Relaxed structures: amorphous Zn64Si30In6 oxide

A learned potential made each cell by melting and quenching, and DFT then relaxed it at 0 K.

A cell of the glass, with its volume free (In2O56Si13Zn27), relaxed in r2SCAN+rVV10:
98
Lattice="10.5512 0 0 0 10.5512 0 0 0 10.5512" pbc="T T T"
O 9.528 2.214 0.243
O 4.753 8.514 0.162
O 9.618 10.112 0.22
O 3.128 6.413 0.253
Si 10.484 0.882 0.429
Zn 1.615 5.234 0.414
O 6.525 0.809 0.58
Si 3.263 8.013 0.599
Zn 9.745 7.99 0.779
O 5.872 5.828 0.917
Zn 7.814 9.977 0.903
Zn 6.364 7.678 0.968
Si 7.126 4.825 1.061
O 0.017 5.986 1.146
O 3.766 0.798 1.197
O 2.314 3.709 1.635
Zn 5.221 2.149 1.671
O 6.809 3.391 1.762
O 0.694 0.968 1.889
O 8.151 5.675 2.038
O 3.024 8.443 2.158
Si 9.718 5.376 2.386
O 10.494 8.594 2.409
O 7.17 8.835 2.387
Zn 2.656 10.407 2.441
Zn 0.812 2.733 2.576
O 9.778 3.751 2.559
Zn 8.248 2.64 2.768
Si 3.091 4.052 3.108
O 4.296 2.979 3.306
O 3.412 5.574 3.275
O 8.76 0.766 3.384
Zn 10.415 10.234 3.413
Zn 3.807 7.373 3.675
O 10.254 5.905 3.835
Zn 0.724 7.587 3.76
Si 6.872 8.687 3.951
O 6.838 2.206 4.135
O 1.858 3.556 4.133
O 1.817 0.16 4.167
O 5.654 7.668 4.187
Si 7.63 0.89 4.556
O 6.674 10.144 4.679
O 2.246 7.711 4.911
O 8.052 7.996 4.924
Zn 5.336 3.042 4.984
Zn 1.662 1.821 5.067
Zn 0.179 4.53 5.095
O 10.324 9.285 5.244
O 10.388 2.568 5.272
Zn 6.64 6.635 5.694
O 5.933 4.707 5.828
Zn 1.853 9.455 5.759
O 8.281 1.183 6.046
Si 9.173 8.522 6.084
Si 9.252 2.488 6.437
O 8.554 3.922 6.384
Zn 2.567 6.519 6.356
O 4.84 2.027 6.623
O 3.362 4.663 6.583
O 4.745 6.853 6.585
O 9.784 7.12 6.642
O 3.608 10.112 6.562
O 0.912 5.289 6.839
Si 4.831 5.256 6.895
O 2.199 1.807 6.992
Si 3.693 1.04 7.199
O 8.477 9.338 7.29
O 7.264 6.617 7.54
Zn 4.585 8.604 7.514
Zn 2.052 3.78 7.638
Zn 7.232 0.366 7.673
Si 10.418 6.173 7.779
O 1.086 9.5 7.758
O 9.967 2.146 7.861
Zn 0.685 0.743 8.043
O 2.892 7.645 7.994
In 7.557 4.656 8.072
O 7.147 2.195 8.434
O 5.287 4.762 8.397
O 5.981 9.603 8.427
O 9.591 5.115 8.646
Zn 7.476 8.175 8.622
Zn 5.299 2.674 8.66
Si 1.656 8.345 8.739
O 3.916 1.067 8.842
O 0.533 7.152 8.919
Zn 10.204 3.447 9.425
O 1.631 3.816 9.519
O 1.145 1.037 9.908
Zn 5.056 10.402 10.145
O 7.676 4.321 10.171
O 2.11 8.792 10.245
Zn 7.592 2.242 10.333
Zn 4.517 5.157 10.258
In 2.792 2.193 10.495
O 4.604 3.225 10.461
O 7.969 8.094 10.478

A cell of the glass, with its volume free (In2O56Si13Zn27), relaxed in r2SCAN+rVV10:
98
Lattice="10.715 0 0 0 10.715 0 0 0 10.715" pbc="T T T"
O 5.413 1.74 0.03
Zn 9.882 10.239 0.024
O 2.126 5.813 0.198
Zn 4.093 6.204 0.153
Zn 9.509 7.071 0.243
O 1.659 8.869 0.174
O 7.466 3.432 0.348
O 8.076 5.839 0.255
Si 6.949 1.918 0.438
O 2.899 1.783 0.566
Zn 0.987 2.319 0.749
Zn 9.362 4.179 0.856
O 4.071 8.06 1.042
O 9.436 8.789 1.15
Zn 6.718 5.111 1.491
Si 2.554 8.515 1.489
O 10.498 5.92 1.599
O 4.849 5.222 1.734
Si 1.407 5.868 1.661
O 7.266 1.428 1.964
Zn 3.246 0.968 2.305
O 1.889 7.285 2.338
Zn 5.194 8.734 2.438
O 2.553 9.783 2.48
O 1.269 1.813 2.563
O 1.872 4.615 2.58
O 7.426 9.495 2.614
O 5.161 10.674 2.636
O 9.521 3.517 2.677
Si 8.973 8.867 2.71
Si 6.704 0.248 2.955
In 3.841 4.368 3.272
O 7.403 5.089 3.339
Zn 9.392 5.559 3.317
O 8.834 7.478 3.519
O 10.083 9.718 3.539
O 3.98 2.3 3.616
Zn 0.578 0.475 3.693
Zn 8.552 2.264 3.857
In 0.598 3.388 3.874
O 4.63 8.322 4.233
O 7.295 0.719 4.368
Zn 2.886 9.293 4.389
O 2.377 0.432 4.809
O 10.225 1.785 4.796
Si 7.049 4.677 4.857
O 10.578 5.156 4.859
O 3.109 5.663 4.942
Si 3.257 1.815 5.048
O 5.39 4.702 4.959
Zn 10.61 8.792 5.244
O 2.199 3.062 5.265
O 7.571 3.207 5.27
Zn 8.174 7.414 5.415
O 1.715 8.188 5.517
Zn 1.334 6.211 5.63
Si 5.255 8.378 5.736
O 6.824 8.736 5.714
Si 4.359 5.538 5.938
O 7.67 5.671 5.956
Zn 7.739 10.462 5.95
O 4.254 1.759 6.281
O 9.622 10.093 6.334
O 5.012 6.918 6.434
O 9.827 7.362 6.478
Zn 10.466 1.114 6.557
O 4.326 9.401 6.603
Zn 9.753 5.357 6.782
Zn 2.004 3.517 7.133
Zn 7.775 3.043 7.16
Zn 2.702 8.496 7.189
O 3.994 4.667 7.26
O 1.052 5.168 7.428
Zn 4.818 0.414 7.465
O 6.752 0.14 7.716
O 0.978 1.989 7.771
Zn 9.884 8.708 7.836
O 8.875 1.537 7.928
O 8.981 4.267 8.197
O 6.264 3.514 8.263
O 1.116 9.411 8.367
Si 4.872 4.246 8.6
Si 8.021 0.349 8.696
O 2.708 7.423 8.79
Zn 10.192 2.721 8.94
Zn 1.609 0.546 8.96
O 3.619 0.611 9.042
O 8.847 9.713 9.078
O 3.771 3.25 9.289
Zn 1.008 5.323 9.342
Zn 7.48 4.808 9.404
Si 1.441 8.168 9.431
O 5.293 5.487 9.543
O 0.058 7.268 9.472
Si 3.943 1.824 10.08
O 7.78 0.904 10.213
O 0.171 0.984 10.252
O 0.171 3.792 10.402

A cell of the glass, with its volume free (In4O57Si12Zn27), relaxed in r2SCAN+rVV10:
100
Lattice="10.7738 0 0 0 10.7738 0 0 0 10.7738" pbc="T T T"
In 8.488 4.324 0.468
O 8.945 0.224 0.686
Si 5.701 2.015 0.785
O 6.51 3.409 0.834
Si 1.037 5.348 0.801
O 7.337 6.236 0.863
O 0.701 9.426 1.073
Si 7.525 10.327 1.132
O 0.299 6.755 1.174
Si 4.092 7.101 1.464
O 6.534 0.825 1.554
O 0.922 1.708 1.551
Zn 2.589 0.695 1.741
O 4.321 2.174 1.676
Zn 6.032 5.049 1.782
Zn 10.476 0.197 1.851
O 4.19 5.524 1.873
O 2.658 7.797 1.891
Si 1.021 8.054 1.882
O 1.43 4.493 2.122
Zn 3.252 3.864 2.196
O 9.134 3.639 2.336
O 7.913 9.308 2.323
Zn 7.311 7.486 2.372
O 5.192 7.874 2.41
Zn 0.172 3.173 2.786
O 3.154 0.042 3.388
O 0.5 8.189 3.406
O 6.62 4.933 3.615
In 4.86 1.296 3.735
Zn 7.852 3.228 3.669
O 10.053 10.766 3.722
Zn 9.355 8.93 3.87
In 4.139 9.028 3.915
O 3.536 3.197 3.962
O 8.473 7.19 3.973
O 5.788 10.274 4.141
O 0.595 2.171 4.441
O 6.323 2.485 4.585
Zn 5.115 4.078 4.586
Si 10.151 1.166 4.827
Zn 6.869 6.395 4.847
Zn 1.286 7.084 4.802
O 3.247 7.263 4.864
O 0.335 5.398 4.965
O 8.794 1.991 5.061
Zn 2.438 2.117 5.118
Zn 9.338 5.871 5.167
O 5.672 7.798 5.448
Zn 6.705 9.477 5.579
O 8.602 9.454 5.844
O 4.192 1.591 5.932
O 4.875 5.359 5.999
Si 4.396 6.911 5.994
O 3.631 9.818 6.053
Zn 7.146 1.689 6.206
O 10.494 0.471 6.344
Zn 1.102 4.446 6.332
O 7.853 5.695 6.409
O 0.91 8.047 6.483
Si 4.381 0.268 6.801
O 1.894 2.773 6.868
O 5.996 -0.001 7.045
Si 9.355 10.227 7.036
Zn 2.627 8.789 7.237
Zn 6.204 4.73 7.443
O 7.313 3.097 7.504
O 3.956 7.377 7.482
Zn 0.483 1.845 7.727
O 10.059 3.517 7.802
O 1.954 5.226 7.937
O 8.365 0.339 7.974
Si 0.305 8.012 7.982
Zn 3.216 3.58 8.087
Zn 8.271 6.686 8.064
O 10.052 9.271 8.13
O 3.666 0.378 8.272
O 10.222 6.719 8.387
Si 8.542 3.514 8.474
O 6.948 7.928 8.515
O 4.75 4.577 8.671
Zn 6.866 9.852 8.658
Zn 0.261 5.021 8.833
O 1.595 8.436 8.929
In 3.524 6.198 9.148
O 8.199 4.98 9.152
O 0.387 0.902 9.401
Zn 9.219 0.82 9.698
Si 3.67 1.12 9.727
O 2.76 2.475 9.701
O 8.642 2.637 9.848
O 5.229 1.487 10.082
Zn 1.319 10.01 10.066
Zn 6.516 7.559 10.351
Zn 0.96 2.45 10.549
O 6.839 9.585 10.627
O 3.005 0.042 10.739
O 10.772 4.365 10.696
O 2.301 5.613 10.668
O 4.541 7.306 10.671

A cell of the glass, with its volume free (In2O57Si13Zn28), relaxed in r2SCAN+rVV10:
100
Lattice="10.7499 0 0 0 10.7499 0 0 0 10.7499" pbc="T T T"
O 6.701 2.976 0.172
Zn 5.186 4.17 0.204
O 9.392 2.725 0.345
Si 8.095 3.737 0.409
O 10.504 10.509 0.361
O 7.68 10.688 0.377
O 5.533 6.029 0.645
Zn 2.467 2.332 0.742
O 2.163 6.204 0.889
Si 0.948 9.573 0.935
Zn 6.076 1.008 0.953
Si 0.574 6.521 1.063
O 0.333 8.114 1.352
O 3.949 3.845 1.675
O 8.247 7.118 1.765
In 7.581 9.116 1.836
O 8.242 4.222 2.043
Zn 10.057 0.37 2.131
O 1.361 3.172 2.105
Zn 10.214 3.397 2.117
O 3.339 1.385 2.243
O 0.107 5.56 2.295
O 1.258 10.385 2.329
Zn 2.352 4.904 2.398
Zn 6.272 6.381 2.381
O 5.831 2.2 2.558
O 5.962 10.248 2.576
Si 4.292 2.599 2.738
Zn 9.093 5.929 2.948
O 9.027 9.91 3.242
Zn 1.526 1.586 3.294
O 10.089 1.811 3.348
Zn 7.015 3.441 3.438
O 6.424 7.937 3.491
O 3.869 8.75 3.484
Si 5.373 9.185 3.674
Zn 2.299 9.649 3.792
O 6.018 5.133 3.89
O 2.754 5.95 4.044
O 0.929 8.071 4.09
O 3.896 3.144 4.251
Zn 9.829 8.731 4.519
In 8.666 0.863 4.668
O 2.237 0.609 4.834
O 9.019 5.642 4.832
Zn 4.286 5.024 4.858
Si 1.815 6.981 4.882
O 7.397 2.392 4.96
Zn 7.063 5.872 5.316
O 5.671 9.658 5.285
Zn 3.47 1.97 5.73
O 0.856 5.909 5.815
O 8.299 9.818 5.766
O 2.663 7.858 5.985
Si 9.966 6.161 6.072
O 9.844 7.764 6.167
Si 6.934 9.1 6.249
O 10.013 1.199 6.274
O 7 7.481 6.344
Zn 1.095 0.561 6.378
Zn 6.74 2.688 6.735
O 6.437 4.677 6.899
O 3.947 5.346 6.856
O 4.942 1.75 7.016
O 2.029 2.217 7.058
Zn 4.874 10.582 7.08
O 0.938 9.572 7.225
O 9.391 5.509 7.428
Si 2.27 8.633 7.387
Zn 2.128 5.604 7.536
O 6.472 9.677 7.708
Si 9.417 1.441 7.772
Zn 9.918 9.001 7.786
O 8.164 2.39 7.948
Si 5.211 5.09 7.884
O 3.437 9.64 7.881
Zn 7.808 6.644 7.962
O 1.959 7.363 8.377
O 9.139 0.013 8.54
Si 1.422 2.705 8.475
O 1.149 4.311 8.539
O 10.699 2.027 8.661
O 5.859 6.378 8.765
Zn 4.425 2.093 8.921
O 8.746 8.029 8.939
O 4.724 4.046 9.029
Zn 10.087 4.862 9.139
Zn 7.499 9.645 9.369
O 2.458 2.227 9.639
Zn 3.838 9.973 9.931
O 8.31 4.978 10.124
O 4.313 8.056 10.083
O 4.891 0.737 10.165
Si 5.617 7.173 10.238
Zn 2.531 7.421 10.222
Zn 9.185 0.948 10.354
O 10.58 6.258 10.416
Zn 8.708 6.959 10.609
O 6.822 8.164 10.616
O 2.134 9.36 10.641

A cell of the glass, with its volume free (In2O56Si13Zn27), relaxed in r2SCAN+rVV10:
98
Lattice="10.7058 0 0 0 10.7058 0 0 0 10.7058" pbc="T T T"
O 8.234 5.083 0.076
O 6.07 9.118 0.065
Zn 10.226 0.727 0.286
O 9.25 2.508 0.488
O 5.775 1.028 0.557
Si 2.716 0.665 0.943
Zn 4.423 6.64 0.963
Si 5.378 10.279 1.048
O 0.541 4.417 1.205
O 2.603 6.773 1.16
O 0.123 7.793 1.203
Si 9.347 8.417 1.247
O 3.741 10.076 1.169
O 1.162 0.403 1.371
Zn 2.393 3.667 1.42
O 9.276 10.04 1.441
Zn 7.675 5.801 1.794
O 3.155 1.925 1.914
Zn 0.853 6.181 1.966
Zn 9.773 3.511 2.154
O 5.852 6.557 2.198
O 8.447 7.601 2.334
O 5.834 9.827 2.568
Zn 8.814 0.22 2.99
O 8.152 4.388 3.035
Zn 6.701 8.163 3.039
O 9.81 1.934 3.207
Zn 0.915 0.803 3.28
O 3.192 4.289 3.286
Zn 4.836 5.784 3.657
Zn 3.525 2.386 3.827
O 0.777 5.555 3.793
O 2.479 10.338 3.823
Zn 4.505 10.3 3.917
O 3.179 6.643 4.189
Zn 2.369 8.434 4.24
Si 2.291 5.277 4.289
O 7.746 0.012 4.532
O 10.364 0.046 4.619
Si 7.683 4.585 4.596
O 0.455 8.233 4.636
O 4.725 1.307 4.767
O 6.2 5.243 4.787
O 1.742 2.152 4.942
O 6.905 8.146 4.973
Zn 10.342 6.556 5.107
In 9.131 1.838 5.22
O 8.685 5.67 5.301
O 7.585 3.21 5.487
O 3.962 9.058 5.498
Si 7.682 9.439 5.539
Si 10.619 9.462 5.563
Zn 2.389 0.339 5.67
O 2.169 4.583 5.757
O 10.349 3.435 6.007
Si 1.269 3.243 6.087
O 9.154 8.987 6.104
Zn 6.642 6.587 6.287
Zn 4.923 0.942 6.599
O 0.997 9.95 6.641
O 2.283 7.381 6.692
Si 3.759 8.099 6.776
O 6.889 10.007 6.838
O 4.875 6.956 7.012
O 10.637 6.385 7.134
O 8.866 1.179 7.235
Zn 9.319 4.906 7.184
O 3.19 0.791 7.361
Zn 6.537 3.51 7.509
O 1.451 2.85 7.648
O 7.398 5.267 7.604
Si 7.547 0.444 7.819
O 6.266 1.444 7.85
Si 1.249 6.949 7.876
Zn 10.426 2.01 8.234
O 3.708 8.924 8.225
O 4.749 3.403 8.487
In 1.907 10.233 8.576
Zn 3.055 2.326 8.708
O 6.95 7.851 8.7
O 1.91 5.853 8.903
O 1.028 8.249 8.903
O 9.864 3.871 9.008
Zn 5.013 7.754 8.957
O 0.17 0.498 9.242
Zn 3.752 4.941 9.186
O 7.82 10.417 9.241
O 7.376 3.071 9.375
Zn 7.067 5.916 9.383
Zn 5.694 2.156 9.784
Zn 0.887 4.383 9.845
Si 7.407 8.943 9.785
O 2.85 0.852 10.044
O 5.123 6.112 9.967
Si 8.659 3.602 10.153
O 2.653 3.686 10.237
O 8.649 8.212 10.499
Zn 1.603 7.644 10.569

A cell of the glass, with its volume free (In4O57Si12Zn27), relaxed in r2SCAN+rVV10:
100
Lattice="10.7927 0 0 0 10.7927 0 0 0 10.7927" pbc="T T T"
Zn 2.277 8.094 0.322
O 8.511 10.521 0.277
O 9.908 2.707 0.406
O 6.411 7.366 0.41
O 10.687 5.281 0.482
Zn 3.988 0.101 0.945
Si 5.267 8.386 0.927
Zn 6.875 3.676 1.001
Zn 8.167 7.738 1.019
Zn 2.28 2.72 1.162
O 5.788 9.959 1.162
O 2.345 9.922 1.358
O 10.563 10.024 1.544
O 1.495 7.103 1.831
Si 8.973 10.255 1.831
Si 0.566 5.782 1.853
O 1.071 1.467 2.07
Si 1.146 10.622 2.159
Zn 10.037 2.222 2.284
O 1.542 4.499 2.302
O 6.733 4.792 2.422
O 4.632 8.003 2.375
O 8.395 8.865 2.471
O 8.702 0.779 2.715
O 4.352 0.646 2.902
O 3.512 3.048 2.918
O 10.184 5.97 2.994
Zn 8.467 5.039 3.164
Zn 2.996 7.3 3.212
Zn 4.991 9.691 3.37
Si 2.642 4.327 3.536
O 3.695 5.54 3.602
O 9.163 3.253 3.695
O 1.112 10.247 3.739
Si 4.427 1.954 3.822
O 5.916 2.556 4.048
Zn 5.648 4.939 4.03
Zn 7.735 1.862 4.084
Zn 7.839 7.964 4.137
O 3.44 9.191 4.539
O 6.563 9.445 4.457
O 7.472 6.085 4.641
O 1.48 7.675 4.669
Zn 10.717 6.607 4.841
Si 1.807 9.254 4.797
Zn 10.738 3.391 4.853
O 1.825 3.961 4.855
O 3.669 1.818 5.273
O 9.45 8.103 5.299
O 7.937 0.686 5.692
O 10.791 1.695 5.77
Si 6.925 10.224 5.825
Zn 1.875 1.337 5.945
O 5.032 4.829 5.918
O 10.283 4.993 5.943
O 1.65 10.014 6.237
In 8.286 5.327 6.406
Zn 3.814 9.416 6.418
O 5.473 10.657 6.462
In 3.921 3.396 6.829
Si 8.998 8.377 6.836
O 7.541 9.108 6.817
Zn 5.054 6.236 7.126
In 9.671 0.75 7.156
O 2.069 2.695 7.441
O 3.854 7.836 7.441
Zn 0.595 4.188 7.469
O 8.939 6.957 7.607
O 9.952 9.421 7.654
O 3.435 0.075 7.942
Si 5 0.471 7.947
O 7.263 4.535 7.945
O 5.292 2.065 7.979
O 1.992 5.381 8.048
O 6.184 7.097 8.316
Zn 1.597 10.151 8.267
Zn 2.325 7.249 8.415
O 8.387 1.282 8.646
Zn 7.325 2.82 8.683
O 0.423 0.772 8.925
O 10.101 4.057 8.883
O 4.172 4.319 8.941
Zn 5.118 8.5 8.937
O 5.793 10.41 9.054
Zn 1.889 1.992 9.265
In 7.637 6.201 9.352
Zn 10.262 8.432 9.399
O 1.341 8.595 9.369
Si 2.724 4.926 9.479
Zn 4.704 2.729 9.89
Zn 9.67 1.075 10.115
O 1.952 3.723 10.271
O 2.86 6.31 10.254
O 9.095 7.374 10.287
Si 9.806 4.174 10.446
Zn 6.749 0.322 10.589
O 6.467 2.319 10.58
O 4.123 8.625 10.583
O 3.378 1.584 10.683
O 8.224 4.64 10.659
